Relaxed structures from a DFT study of interstitial H in amorphous In2O3

They can include metastable forms and reference structures, such as a clean host or a free molecule. Learned potentials proposed many of the starting structures, and made any amorphous part.

A periodic cell (HIn72O108, charge -1), relaxed in r2SCAN:
181
Lattice="13.5484 0 0 0 13.5484 0 0 0 13.5484" pbc="T T T"
In 0.473 2.604 0.121
O 5.293 4.748 0.114
In 9.628 6.354 0.116
In 3.849 11.339 0.354
In 12.839 6.656 0.636
O 10.998 10.847 0.56
O 0.781 11.384 0.703
In 11.195 3.661 0.785
O 0.987 0.742 0.92
O 9.852 8.267 0.99
O 12.874 8.739 1.025
O 2.798 9.553 1.146
O 3.065 6.363 1.193
In 12.461 12.224 1.228
In 4.356 8.098 1.333
In 9.139 10.313 1.293
O 5.689 11.081 1.323
In 6.769 5.622 1.42
O 4.507 2.267 1.51
O 11.167 5.668 1.518
In 2.931 0.71 1.644
In 9.291 0.702 1.631
O 8.184 12.486 1.636
In 3.772 4.403 1.675
O 6.313 7.603 1.91
O 12.969 3.062 1.963
O 8.644 5.198 2.113
O 0.501 6.024 2.126
O 10.256 2.536 2.215
O 3.094 12.24 2.285
O 11.225 13.525 2.327
O 7.737 1.904 2.568
In 1.707 10.74 2.683
O 5.499 4.704 2.897
In 12.317 9.252 2.984
O 13.215 11.321 3.046
O 2.281 4.009 3.066
In 1.833 7.138 3.138
O 8.191 10.158 3.1
In 6.684 11.842 3.053
In 5.813 1.824 3.177
In 10.054 6.408 3.251
In 11.919 1.722 3.405
In 0.246 4.423 3.389
O 3.676 7.926 3.395
O 5.365 13.374 3.479
In 8.866 3.449 3.576
In 6.976 8.51 3.648
O 0.802 8.937 3.622
O 2.759 1.094 3.67
O 11.766 7.421 3.847
O 10.979 10.416 4.041
O 8.659 7.486 4.322
O 5.782 10.329 4.29
In 3.523 12.796 4.441
O 10.225 4.801 4.556
O 2.782 10.652 4.604
In 2.958 2.921 4.675
O 12.776 3.221 4.689
O 12.844 0.455 4.796
In 12.19 12.055 4.762
O 4.97 2.466 4.911
O 7.349 3.882 4.947
O 0.874 6.128 4.875
O 7.835 12.405 4.937
O 10.059 1.981 4.965
In 5.754 5.303 4.959
In 9.212 10.747 4.971
O 5.88 7.424 5.103
In 4.289 9.025 5.084
O 3.806 4.811 5.611
In 1.132 9.611 5.647
In 12.42 6.886 5.72
In 9.135 0.37 5.925
H 2.431 13.033 5.926
In 11.212 3.671 6.009
O 0.136 11.346 6.013
O 10.435 12.243 6.034
O 1.638 2.642 6.229
O 7.938 9.637 6.161
In 6.204 11.366 6.159
In 2.462 6.171 6.293
O 2.624 8.252 6.335
O 4.917 13.043 6.339
In 8.315 7.466 6.37
In 0.031 1.268 6.537
O 13.056 8.62 6.591
In 5.54 1.588 6.655
O 7.576 1.379 6.93
O 4.953 9.822 6.947
In 7.833 3.726 6.963
O 7.163 5.777 6.97
O 10.383 7.403 6.995
O 12.22 5.345 7.077
O 12.332 2.649 7.573
O 9.763 3.93 7.628
O 5.973 3.421 7.762
In 3.38 13.097 7.823
O 1.739 5.142 7.912
O 7.247 11.949 7.885
O 12.557 13.362 7.918
O 1.437 0.368 8.016
In 2.625 3.091 7.972
In 0.491 11.876 7.973
O 4.043 1.58 8.087
In 11.557 9.02 8.052
O 9.701 0.507 8.152
O 2.405 11.025 8.191
O 4.239 6.839 8.345
In 3.525 8.916 8.252
In 7.886 10.032 8.283
O 9.952 10.379 8.335
In 10.857 12.282 8.342
O 7.848 7.938 8.429
In 13.399 4.404 8.626
In 10.598 5.924 8.555
In 6.253 6.406 8.781
In 7.721 0.162 8.856
O 12.596 10.672 8.915
In 10.63 2.379 8.998
O 11.919 7.477 9.394
O 1.101 2.867 9.457
O 1.837 8.03 9.453
In 2.692 6.081 9.647
In 5.457 3.034 9.729
O 3.546 3.977 9.655
O 11.555 4.339 9.71
In 0.347 0.913 9.796
O 3.761 12.926 9.889
O 4.225 9.718 10.007
O 6.367 1.176 10.071
O 9.18 6.025 10.13
O 11.932 1.332 10.236
O 9.008 2.598 10.33
In 2.786 11.161 10.311
O 6.385 4.85 10.385
O 0.453 5.594 10.444
O 7.538 9.955 10.361
O 0.833 12.406 10.444
O 6.383 7.531 10.648
In 0.084 7.736 10.57
In 8.495 7.944 10.555
O 10.789 12.261 10.617
O 8.096 12.893 10.793
In 12.616 11.369 10.947
In 9.11 11.121 11.231
In 2.537 2.995 11.263
In 8.394 4.444 11.338
O 9.996 9.183 11.345
In 4.885 0.056 11.443
In 5.696 9.499 11.404
O 4.458 2.218 11.591
In 12.076 4.994 11.582
O 3.457 5.871 11.57
In 8.048 1.253 11.709
O 1.222 1.426 11.745
O 13.048 9.538 11.765
In 11.298 0.686 12.05
In 5.511 6.22 12.052
O 5.28 11.488 12.147
O 2.358 10.918 12.286
O 11.533 6.933 12.501
O 7.491 3.051 12.635
O 10.197 4.548 12.622
O 0.915 7.501 12.658
O 12.684 12.798 12.674
In 1.328 13.001 12.73
O 12.082 2.439 12.899
O 7.691 6.079 12.898
O 5.013 8.168 12.901
O 6.342 0.541 12.961
In 1.968 5.753 13.003
In 11.282 9.03 12.998
O 8.165 10.619 13.032
O 9.539 0.661 13.1
O 13.439 4.813 13.168
O 3.43 13.364 13.219
In 5.622 2.621 13.3
O 2.364 3.656 13.326
In 1.09 9.506 13.306
In 6.863 12.13 13.477

A periodic cell (HIn72O108, charge -1), relaxed in HSE06:
181
Lattice="13.5484 0 0 0 13.5484 0 0 0 13.5484" pbc="T T T"
In 0.47 2.636 0.118
O 5.294 4.753 0.111
In 9.63 6.355 0.123
In 3.831 11.34 0.349
In 12.833 6.649 0.648
O 10.987 10.82 0.586
O 0.755 11.387 0.693
In 11.179 3.664 0.8
O 1.01 0.785 0.888
O 9.823 8.274 0.943
O 12.861 8.722 1.042
O 2.786 9.559 1.136
O 3.044 6.351 1.168
In 12.431 12.202 1.226
In 4.33 8.083 1.325
In 9.117 10.294 1.272
O 5.663 11.113 1.332
In 6.767 5.646 1.42
O 4.523 2.262 1.491
O 11.148 5.671 1.526
In 2.926 0.707 1.625
In 9.279 0.706 1.625
O 8.162 12.503 1.648
In 3.774 4.414 1.669
O 6.286 7.614 1.926
O 12.952 3.06 1.956
O 8.62 5.2 2.148
O 10.23 2.541 2.215
O 0.473 6.022 2.156
O 11.224 0.002 2.29
O 3.057 12.244 2.276
O 7.72 1.882 2.607
In 1.684 10.739 2.67
O 5.476 4.757 2.873
In 12.298 9.239 2.997
O 13.198 11.318 3.041
O 2.288 3.98 3.054
In 1.799 7.144 3.142
O 8.206 10.138 3.091
In 6.693 11.804 3.066
In 5.785 1.736 3.156
In 10.043 6.371 3.286
In 11.889 1.72 3.413
In 0.259 4.393 3.378
O 3.634 7.923 3.377
O 5.362 13.31 3.505
O 2.823 1.1 3.641
In 8.836 3.437 3.592
O 0.778 8.937 3.62
In 6.986 8.49 3.663
O 11.734 7.415 3.875
O 10.999 10.397 4.091
O 8.65 7.463 4.349
O 5.805 10.293 4.304
In 3.506 12.78 4.429
O 10.207 4.767 4.57
O 2.77 10.628 4.577
In 2.983 2.91 4.667
O 12.753 3.227 4.668
O 12.825 0.455 4.805
In 12.206 12.043 4.781
O 4.997 2.45 4.886
In 5.73 5.313 4.913
O 0.867 6.122 4.874
O 7.831 12.378 4.947
O 10.048 1.968 4.961
O 7.347 3.949 4.969
In 9.217 10.751 4.973
O 5.845 7.407 5.077
In 4.28 9.009 5.066
O 3.8 4.814 5.588
In 1.138 9.59 5.635
In 12.421 6.878 5.73
In 9.131 0.365 5.923
H 2.425 13.021 5.892
In 11.211 3.662 6.016
O 0.149 11.32 6.017
O 10.435 12.261 6.017
O 1.652 2.621 6.207
O 7.973 9.627 6.174
In 6.191 11.352 6.172
In 2.442 6.152 6.274
O 2.624 8.229 6.334
In 8.36 7.473 6.402
O 4.915 13.031 6.362
In 0.03 1.265 6.537
In 5.547 1.587 6.641
O 13.07 8.601 6.587
O 7.571 1.358 6.918
O 4.915 9.819 6.92
In 7.831 3.768 6.97
O 7.213 5.813 7.037
O 10.407 7.394 7.029
O 12.229 5.337 7.084
O 12.327 2.64 7.566
O 9.764 3.919 7.63
O 5.995 3.398 7.767
In 3.384 13.104 7.829
O 1.759 5.13 7.907
O 7.248 11.935 7.885
O 12.569 13.344 7.925
O 1.434 0.356 8.007
O 4.03 1.584 8.037
In 2.607 3.07 7.968
In 0.501 11.865 7.966
In 11.603 9.021 8.059
O 9.697 0.506 8.151
O 2.414 11.053 8.218
In 3.537 8.911 8.256
In 7.952 10.054 8.286
O 10.009 10.387 8.291
O 4.281 6.859 8.393
In 10.861 12.301 8.351
O 7.878 7.976 8.453
In 13.406 4.41 8.638
In 10.618 5.928 8.58
In 7.712 0.16 8.837
In 6.286 6.442 8.811
O 12.649 10.652 8.927
In 10.627 2.382 9.002
O 1.086 2.852 9.432
O 11.945 7.487 9.405
O 1.851 8.005 9.44
In 2.72 6.073 9.633
In 5.468 3.052 9.73
O 3.536 3.944 9.658
O 11.571 4.348 9.722
In 0.331 0.904 9.785
O 3.778 12.936 9.892
O 4.221 9.723 10.011
O 6.371 1.19 10.052
O 9.195 6.041 10.149
O 11.918 1.317 10.235
O 9.028 2.621 10.345
In 2.805 11.182 10.323
O 6.39 4.864 10.387
O 0.459 5.594 10.443
O 7.548 9.978 10.358
O 0.829 12.423 10.473
In 0.113 7.734 10.568
In 8.517 7.967 10.554
O 10.796 12.22 10.597
O 6.423 7.544 10.681
O 8.129 12.924 10.763
In 12.624 11.37 10.943
In 9.101 11.144 11.241
In 2.538 2.961 11.253
In 8.401 4.454 11.346
In 4.895 0.061 11.442
O 9.98 9.203 11.368
In 5.698 9.506 11.396
O 4.463 2.212 11.587
In 12.075 5.003 11.598
O 3.474 5.898 11.552
In 8.057 1.261 11.692
O 1.209 1.426 11.721
O 13.039 9.544 11.772
In 11.319 0.727 12.074
In 5.518 6.234 12.059
O 5.278 11.486 12.153
O 2.348 10.918 12.282
O 11.532 6.93 12.52
O 7.476 3.048 12.604
O 10.199 4.557 12.635
O 0.921 7.516 12.65
O 12.661 12.81 12.685
In 1.309 13.015 12.727
O 6.348 0.543 12.941
O 12.09 2.487 12.893
O 7.694 6.062 12.93
O 5.027 8.175 12.907
In 1.974 5.766 12.963
In 11.282 9.024 12.998
O 8.16 10.676 13.035
O 9.549 0.704 13.096
O 13.449 4.845 13.166
O 3.417 13.354 13.213
In 5.62 2.635 13.283
O 2.346 3.669 13.278
In 1.077 9.516 13.301
In 6.835 12.146 13.503

A periodic cell (HIn72O108, charge -1), relaxed in r2SCAN:
181
Lattice="13.5484 0 0 0 13.5484 0 0 0 13.5484" pbc="T T T"
In 5.826 2.508 0.023
In 9.629 6.348 0.103
In 0.45 2.6 0.177
O 5.335 4.694 0.195
In 3.873 11.307 0.374
In 12.833 6.601 0.66
In 11.14 3.631 0.827
O 0.739 11.374 0.753
O 0.989 0.737 0.988
O 12.935 8.666 1.028
O 11.15 10.681 0.976
O 9.84 8.235 1.074
O 3.06 6.318 1.224
O 2.785 9.545 1.166
O 5.728 11.024 1.345
In 12.47 12.359 1.289
In 4.323 8.061 1.365
In 9.153 10.329 1.374
In 9.118 0.845 1.53
In 6.751 5.608 1.507
O 11.134 5.651 1.514
O 7.33 2.175 1.614
In 2.939 0.715 1.745
O 4.439 2.24 1.66
In 3.771 4.351 1.713
O 8.2 12.525 1.686
O 6.288 7.607 1.949
O 12.883 3.059 2.013
O 0.526 5.94 2.117
O 11.136 0.125 2.231
O 8.63 5.274 2.241
O 10.071 2.607 2.284
O 3.114 12.197 2.26
In 1.651 10.78 2.69
In 12.229 9.419 2.875
O 5.464 4.749 2.98
O 2.26 3.821 3.068
In 1.726 7.195 3.128
O 13.172 11.432 3.101
In 6.704 11.817 3.074
In 6.075 1.817 3.211
In 10.059 6.592 3.191
O 8.191 10.158 3.165
In 0.272 4.379 3.434
O 3.588 7.928 3.417
O 5.411 13.396 3.366
In 11.831 1.747 3.459
O 0.743 9.014 3.598
In 8.989 3.683 3.727
In 6.932 8.521 3.683
O 11.788 7.551 3.765
O 2.65 0.874 3.863
H 7.924 1.228 3.998
O 10.995 10.39 4.246
O 5.677 10.327 4.278
In 3.67 12.656 4.324
O 8.627 7.52 4.362
O 10.418 5.031 4.601
In 2.993 2.794 4.685
O 2.724 10.73 4.653
O 12.798 0.469 4.816
O 12.824 3.186 4.752
O 5.023 2.416 4.877
O 0.821 6.132 4.853
In 12.155 12.076 4.859
O 10.132 2.167 5.016
O 7.39 3.913 5.003
In 5.723 5.317 5.014
O 7.694 12.305 5.009
O 5.825 7.434 5.123
In 4.222 8.984 5.103
In 9.182 10.762 5.067
In 8.959 0.49 5.628
In 1.054 9.592 5.642
O 3.79 4.753 5.679
In 12.282 6.913 5.665
O 0.157 11.375 6.042
O 10.318 12.418 5.981
In 11.281 3.755 6.059
O 7.872 9.635 6.207
In 6.099 11.309 6.178
O 4.641 12.946 6.25
O 1.685 2.666 6.272
In 2.391 6.124 6.268
O 2.548 8.225 6.334
In 8.293 7.476 6.406
In 0.048 1.323 6.508
O 12.996 8.611 6.578
In 5.506 1.635 6.689
O 7.52 1.34 6.905
O 7.107 5.798 6.993
O 10.366 7.428 7.005
O 4.883 9.765 6.955
In 7.811 3.758 7.068
O 12.273 5.409 7.116
O 12.375 2.685 7.605
O 9.771 4.004 7.628
O 1.478 0.265 7.87
O 5.994 3.37 7.914
In 2.717 3.127 8.007
O 1.782 5.137 7.963
In 11.528 9.056 8.046
In 0.483 11.864 8.01
O 6.996 11.923 7.955
In 3.425 13.051 7.977
O 12.573 13.403 7.952
O 4.016 1.515 8.06
O 9.674 0.586 8.155
O 2.421 11.02 8.229
In 3.461 8.901 8.273
In 7.847 10.073 8.318
O 9.92 10.472 8.273
In 10.816 12.393 8.311
O 4.224 6.862 8.397
O 7.848 7.966 8.466
In 10.642 5.953 8.578
In 13.439 4.384 8.663
In 7.696 0.153 8.767
In 6.231 6.486 8.818
O 12.575 10.667 8.917
In 10.649 2.384 8.977
O 1.16 2.81 9.445
O 11.897 7.535 9.418
O 1.828 8.026 9.497
O 3.607 3.922 9.747
O 11.571 4.353 9.72
In 2.711 6.068 9.705
In 0.362 0.892 9.755
O 6.311 1.102 10.017
In 5.588 3.076 9.994
O 4.224 9.713 10.016
O 3.683 12.934 10.025
O 9.247 6.082 10.178
O 11.973 1.395 10.254
O 9.031 2.644 10.269
O 6.412 4.987 10.359
O 7.566 9.971 10.405
In 2.764 11.119 10.361
O 0.813 12.391 10.397
O 0.455 5.585 10.459
In 0.068 7.724 10.594
In 8.527 7.985 10.585
O 10.824 12.306 10.615
O 6.426 7.57 10.732
O 8.147 12.886 10.677
In 12.616 11.357 10.944
In 9.145 11.157 11.206
In 2.597 2.896 11.334
In 8.427 4.472 11.292
O 10.04 9.226 11.406
In 5.676 9.472 11.429
In 4.88 0.072 11.517
In 8.036 1.235 11.577
In 12.063 4.962 11.606
O 3.492 5.878 11.615
O 1.204 1.375 11.764
O 4.507 2.192 11.766
O 13.035 9.544 11.806
In 11.307 0.69 12.034
O 7.173 3.05 12.126
In 5.55 6.193 12.117
O 5.292 11.443 12.187
O 2.314 10.929 12.327
O 11.511 6.923 12.527
O 10.169 4.507 12.639
O 0.922 7.476 12.651
O 12.662 12.775 12.707
In 1.335 12.996 12.786
O 6.426 0.467 12.923
O 5.002 8.146 12.944
O 9.505 0.745 13.023
O 12.061 2.41 12.966
In 1.978 5.729 13.022
O 7.695 6.022 12.96
In 11.305 9.024 13.072
O 8.325 10.712 13.076
O 13.419 4.787 13.178
In 1.082 9.484 13.339
O 3.435 13.339 13.282
O 2.324 3.636 13.354
In 6.885 12.094 13.512

A periodic cell (HIn72O108, charge -1), relaxed in HSE06:
181
Lattice="13.5484 0 0 0 13.5484 0 0 0 13.5484" pbc="T T T"
In 9.646 6.437 0.057
In 0.427 2.654 0.187
O 5.328 4.676 0.19
In 3.832 11.292 0.343
O 11.033 10.836 0.627
In 12.775 6.616 0.709
O 0.722 11.377 0.708
O 0.993 0.8 0.933
In 11.031 3.633 0.907
O 9.801 8.336 0.885
O 12.841 8.685 1.084
O 2.753 9.517 1.145
O 2.996 6.28 1.223
In 12.422 12.274 1.249
In 9.146 10.356 1.268
O 5.684 11.033 1.326
In 4.296 8.014 1.357
In 9.109 0.831 1.456
O 7.262 2.075 1.463
In 6.757 5.544 1.524
O 4.376 2.208 1.571
O 10.993 5.676 1.57
In 2.901 0.674 1.702
In 3.731 4.316 1.675
O 8.17 12.545 1.657
O 6.267 7.544 1.944
O 12.814 3.052 1.99
O 11.15 0.122 2.155
O 0.398 5.987 2.226
O 3.053 12.162 2.208
O 9.995 2.558 2.333
O 8.457 5.09 2.55
In 1.615 10.72 2.65
O 5.401 4.716 2.942
In 5.968 1.721 3.043
In 12.249 9.217 3.023
O 2.237 3.803 3.084
O 8.219 10.133 3.079
O 13.146 11.338 3.057
In 6.723 11.766 3.058
In 1.736 7.138 3.161
O 5.394 13.309 3.289
In 0.255 4.338 3.418
In 9.982 6.316 3.409
O 3.575 7.895 3.392
In 11.752 1.703 3.467
In 6.981 8.468 3.638
O 0.728 8.938 3.65
O 2.592 0.789 3.804
H 7.72 1.733 3.941
In 8.72 3.409 3.895
O 11.711 7.363 3.919
O 11.014 10.351 4.195
O 5.76 10.247 4.265
In 3.645 12.595 4.26
O 8.683 7.577 4.417
O 2.728 10.637 4.555
O 4.921 2.343 4.688
In 2.909 2.666 4.669
O 12.671 3.239 4.672
O 12.759 0.457 4.83
O 10.03 4.813 4.84
In 12.214 12.022 4.842
In 5.632 5.332 4.922
O 0.87 6.1 4.907
O 7.787 12.328 4.95
O 5.804 7.387 5.025
In 9.203 10.755 4.985
O 10.09 2.003 5.074
In 4.253 8.941 5.075
O 7.143 3.873 5.333
In 1.134 9.601 5.657
O 3.817 4.686 5.765
In 12.45 6.919 5.784
In 9.09 0.373 5.9
O 0.237 11.393 6.023
O 10.42 12.282 6.029
In 11.257 3.722 6.103
O 4.519 12.646 6.144
O 1.585 2.671 6.231
O 7.954 9.694 6.236
In 6.108 11.255 6.156
In 2.442 6.097 6.295
O 2.58 8.187 6.329
In 0.027 1.273 6.54
In 5.744 2.189 6.515
In 8.421 7.605 6.476
O 13.04 8.68 6.606
O 7.42 1.122 6.852
O 4.924 9.661 6.923
O 7.183 6.044 7.109
O 10.444 7.45 7.113
In 7.937 4.153 7.231
O 12.313 5.383 7.158
O 4.098 1.625 7.602
O 12.347 2.661 7.603
O 9.865 4.051 7.752
O 1.541 0.256 7.854
In 2.723 3.103 7.946
O 6.947 11.905 7.931
In 3.53 13.173 7.854
O 1.821 5.109 7.971
In 0.556 11.86 8.003
O 12.634 13.403 7.995
O 9.669 0.557 8.116
O 6.245 3.464 8.093
In 11.583 9.091 8.111
O 2.43 10.966 8.244
In 3.482 8.908 8.281
In 7.908 10.165 8.355
O 9.973 10.489 8.366
In 10.873 12.393 8.393
O 4.27 6.884 8.453
O 7.913 8.09 8.533
In 7.582 0.159 8.717
In 13.485 4.372 8.705
In 10.739 5.989 8.685
In 6.266 6.637 8.906
O 12.611 10.729 8.924
In 10.661 2.374 9.002
O 1.179 2.771 9.372
O 12.001 7.556 9.446
O 1.864 7.974 9.496
In 0.38 0.879 9.743
O 3.634 3.843 9.722
In 2.76 6.041 9.704
O 11.656 4.37 9.79
O 3.735 12.995 9.9
O 6.272 1.126 10.006
O 4.253 9.722 10.021
In 5.647 3.143 10.1
O 11.992 1.395 10.248
O 9.268 6.126 10.222
O 9.098 2.691 10.319
In 2.839 11.181 10.327
O 6.417 5.097 10.412
O 7.569 10.057 10.423
O 0.848 12.424 10.421
O 0.588 5.529 10.514
In 0.146 7.665 10.629
In 8.58 8.074 10.577
O 10.866 12.317 10.644
O 8.229 12.954 10.568
O 6.514 7.637 10.829
In 12.657 11.386 10.966
In 9.154 11.22 11.223
In 2.592 2.905 11.319
In 8.43 4.512 11.321
O 10.066 9.29 11.357
In 5.699 9.515 11.441
In 4.871 0.084 11.469
In 8.046 1.248 11.519
O 3.526 5.863 11.615
O 1.191 1.418 11.73
In 12.062 4.794 11.728
O 4.476 2.179 11.774
O 13.058 9.557 11.791
O 7.095 3.062 11.986
In 11.356 0.768 12.053
In 5.565 6.231 12.156
O 5.247 11.468 12.165
O 2.323 10.928 12.279
O 11.525 6.898 12.548
O 10.124 4.526 12.706
O 0.912 7.505 12.685
O 12.693 12.86 12.698
O 6.439 0.461 12.829
In 1.327 13.036 12.757
O 12.05 2.609 12.884
O 9.536 0.843 12.972
In 1.967 5.747 12.968
O 4.987 8.162 12.954
In 11.32 9.048 13.013
O 8.23 10.765 13.025
O 7.703 5.965 13.069
O 13.454 4.861 13.25
O 3.413 13.326 13.241
O 2.296 3.656 13.321
In 1.079 9.51 13.305
In 5.801 2.504 13.497
In 6.812 12.124 13.522

A periodic cell (HIn72O108, charge -1), relaxed in r2SCAN:
181
Lattice="13.5484 0 0 0 13.5484 0 0 0 13.5484" pbc="T T T"
In 0.477 2.595 0.124
O 5.267 4.726 0.087
In 9.619 6.342 0.127
In 3.85 11.289 0.337
In 12.857 6.656 0.628
O 10.914 10.835 0.588
O 0.742 11.378 0.725
In 11.225 3.659 0.77
O 1.03 0.76 0.963
O 9.781 8.262 1.013
O 12.837 8.736 1.046
O 2.757 9.512 1.127
O 3.088 6.362 1.221
In 12.404 12.186 1.224
In 4.37 8.105 1.306
In 9.029 10.296 1.283
O 5.698 11.052 1.343
In 6.792 5.486 1.372
O 4.444 2.292 1.49
O 11.198 5.665 1.51
In 9.31 0.706 1.6
O 8.217 12.454 1.602
In 2.977 0.666 1.705
In 3.749 4.385 1.656
O 6.296 7.463 1.859
O 13.006 3.091 1.97
O 8.679 5.149 2.074
O 0.556 6.026 2.103
O 10.316 2.522 2.23
O 3.11 12.143 2.22
O 11.228 13.519 2.325
O 7.781 1.956 2.494
In 1.649 10.741 2.676
O 5.534 4.555 2.887
O 2.267 3.864 3.024
In 12.262 9.252 2.999
In 6.69 11.943 3.045
O 5.396 0.027 3.144
In 5.867 2.058 3.138
In 1.857 7.195 3.117
O 8.02 10.113 3.116
O 13.158 11.303 3.065
In 10.122 6.334 3.225
In 11.992 1.708 3.365
In 0.274 4.443 3.394
O 3.675 8.082 3.375
In 8.917 3.412 3.592
In 7.063 8.322 3.555
O 0.775 8.947 3.618
O 2.683 0.838 3.787
O 11.783 7.404 3.857
O 10.89 10.418 4.027
In 3.8 12.596 4.224
O 8.665 7.296 4.282
O 5.423 10.927 4.446
In 2.872 2.752 4.624
O 10.254 4.771 4.574
O 2.665 10.757 4.649
O 12.805 3.208 4.685
O 12.82 0.438 4.822
O 0.927 6.14 4.849
In 12.149 12.036 4.778
O 7.833 12.497 4.835
O 4.896 2.5 4.879
O 7.323 3.805 4.925
O 10.005 1.986 5.021
In 5.744 5.282 4.964
O 5.846 7.469 5.006
In 9.132 10.809 4.977
In 4.338 9.143 5.08
O 3.795 4.836 5.59
In 1.11 9.609 5.639
In 12.446 6.825 5.711
In 9.058 0.371 5.959
In 11.219 3.606 6.015
O 10.423 12.278 6.037
O 7.988 9.49 6.061
O 0.066 11.314 6.084
O 4.593 13.188 6.147
O 1.65 2.589 6.253
In 2.512 6.239 6.289
In 8.415 7.386 6.333
O 2.676 8.328 6.335
In 6.071 11.586 6.368
In 0.026 1.222 6.56
In 5.419 1.668 6.644
O 13.126 8.532 6.593
O 7.421 1.314 6.942
O 7.124 5.77 6.884
In 7.801 3.693 6.954
O 10.455 7.355 6.973
O 5.03 9.826 6.972
O 12.243 5.283 7.065
O 7.799 11.942 7.522
O 12.317 2.59 7.584
O 9.73 3.93 7.622
O 5.909 3.471 7.743
O 1.495 0.247 7.897
In 2.658 3.151 7.946
O 1.754 5.173 7.886
In 0.531 11.799 8.044
In 3.474 13.093 7.961
In 11.671 8.981 8.053
In 8.041 9.965 8.142
O 12.586 13.301 8.064
O 9.615 0.562 8.161
O 4.041 1.58 8.23
In 3.545 9.004 8.303
O 10.108 10.344 8.28
O 2.521 11.118 8.28
In 10.763 12.35 8.309
O 4.262 6.906 8.356
O 7.937 7.866 8.393
In 10.609 5.893 8.542
In 13.42 4.4 8.628
O 5.421 12.378 8.57
In 6.269 6.428 8.745
In 7.534 0.027 8.818
In 10.582 2.377 9.012
O 12.868 10.424 9.033
H 5.35 11.529 9.05
O 1.109 2.813 9.389
O 11.945 7.424 9.412
O 1.907 8.074 9.478
In 2.71 6.11 9.642
In 5.448 3.065 9.742
O 3.526 4.02 9.657
O 11.579 4.333 9.698
In 0.288 0.898 9.767
O 4.39 9.965 9.938
O 6.351 1.212 10.081
O 9.234 6.014 10.157
O 7.583 9.986 10.203
O 11.898 1.377 10.269
O 8.994 2.636 10.355
O 6.39 4.885 10.351
O 0.495 5.623 10.425
In 3.017 11.478 10.432
In 0.124 7.807 10.54
In 8.542 7.944 10.512
O 0.857 12.475 10.451
O 6.43 7.559 10.634
O 10.808 12.215 10.563
O 8.081 12.876 10.734
In 12.658 11.352 10.926
In 2.484 3.009 11.236
In 9.097 11.123 11.208
In 4.734 0.055 11.382
In 8.393 4.441 11.358
O 9.981 9.192 11.357
In 5.781 9.507 11.395
In 12.044 5.107 11.539
O 4.399 2.235 11.562
O 3.479 5.94 11.57
In 7.997 1.245 11.655
O 1.18 1.45 11.746
O 13.019 9.529 11.813
In 11.265 0.642 12.049
In 5.535 6.237 12.041
O 5.27 11.439 12.16
O 2.336 10.911 12.281
O 11.488 6.959 12.534
O 7.444 3.037 12.625
O 10.214 4.542 12.623
O 0.894 7.491 12.663
O 12.667 12.754 12.669
In 1.308 13.025 12.776
O 6.264 0.519 12.881
O 7.689 6.035 12.884
O 5.041 8.186 12.881
O 12.064 2.285 13.032
In 1.981 5.774 12.991
In 11.247 9.042 13.029
O 8.084 10.596 12.979
O 9.475 0.604 13.059
O 13.368 4.795 13.136
In 5.571 2.578 13.271
O 2.335 3.698 13.293
In 1.069 9.51 13.303
O 3.409 13.348 13.268
In 6.824 12.15 13.476
